Relaxed structures from a DFT study of gaseous Nb(NMe2)5; name: pentakis(dimethylamido)niobium

They can include metastable forms and fragments. An ion may have rearranged or come apart. Learned potentials proposed many of the starting structures.

The cation of Nb(NMe2)5 (10 C, 30 H, 5 N and 1 Nb atoms, charge +1, doublet), relaxed in ωB97X-D3(BJ):
46
pbc="F F F"
Nb -0.059 -0.176 -0.114
C -2.952 -0.693 0.515
N -1.974 0.235 -0.042
C -2.601 1.382 -0.684
H -3.649 -1.047 -0.265
H -3.549 -0.204 1.306
H -2.455 -1.57 0.952
H -3.239 1.064 -1.527
H -1.847 2.08 -1.074
H -3.237 1.938 0.028
C 0.185 -0.647 2.831
N 0.877 -0.478 1.563
C 2.324 -0.59 1.646
H -0.904 -0.582 2.689
H 0.418 -1.628 3.28
H 0.485 0.136 3.549
H 2.622 -1.57 2.059
H 2.742 0.196 2.3
H 2.778 -0.484 0.649
C -0.567 2.663 1.585
N 0.269 2.051 0.582
C 1.543 2.71 0.43
H -1.48 2.075 1.738
H -0.021 2.76 2.541
H -0.841 3.687 1.269
H 2.176 2.168 -0.283
H 1.39 3.745 0.072
H 2.06 2.782 1.404
C -0.909 -2.431 -1.748
N -0.225 -2.094 -0.502
C 0.21 -3.277 0.218
H -1.232 -1.521 -2.278
H -0.244 -2.998 -2.423
H -1.805 -3.046 -1.553
H 0.907 -3.879 -0.393
H -0.649 -3.925 0.471
H 0.718 -2.997 1.149
C 0.752 1.471 -2.532
N 1.002 0.311 -1.687
C 2.025 -0.569 -2.244
H 0 2.135 -2.083
H 0.384 1.164 -3.527
H 1.674 2.061 -2.681
H 2.994 -0.043 -2.317
H 1.746 -0.907 -3.257
H 2.162 -1.458 -1.613

The anion of Nb(NMe2)5 (10 C, 30 H, 5 N and 1 Nb atoms, charge -1, doublet), relaxed in ωB97X-D3(BJ):
46
pbc="F F F"
Nb 0.07 -0.008 0.033
C 2.446 -1.139 -1.707
N 1.587 -0.027 -1.382
C 1.798 1.05 -2.322
H 2.253 -1.531 -2.732
H 2.301 -1.967 -1.003
H 3.522 -0.85 -1.68
H 1.623 0.713 -3.369
H 1.118 1.887 -2.115
H 2.84 1.445 -2.29
C -0.697 3.01 0.596
N 0.349 2.087 0.243
C 1.634 2.723 0.371
H -1.675 2.508 0.601
H -0.765 3.885 -0.096
H -0.546 3.438 1.615
H 1.806 3.157 1.386
H 2.445 2.003 0.176
H 1.765 3.572 -0.342
C -0.803 -1.174 2.777
N -0.015 -0.169 2.099
C 0.522 0.764 3.057
H -0.199 -1.777 3.493
H -1.255 -1.867 2.055
H -1.623 -0.711 3.371
H -0.28 1.283 3.631
H 1.125 1.534 2.563
H 1.167 0.257 3.811
C 0.755 -3.022 0.719
N -0.027 -2.127 -0.093
C -0.616 -2.844 -1.194
H 1.272 -2.469 1.519
H 0.134 -3.811 1.207
H 1.531 -3.574 0.135
H -1.129 -2.154 -1.879
H 0.152 -3.388 -1.793
H -1.355 -3.618 -0.87
C -2.89 -0.678 -0.615
N -1.78 0.224 -0.811
C -2.153 1.31 -1.684
H -2.604 -1.506 0.049
H -3.261 -1.12 -1.569
H -3.758 -0.156 -0.153
H -3.009 1.906 -1.291
H -2.466 0.936 -2.685
H -1.307 1.996 -1.833
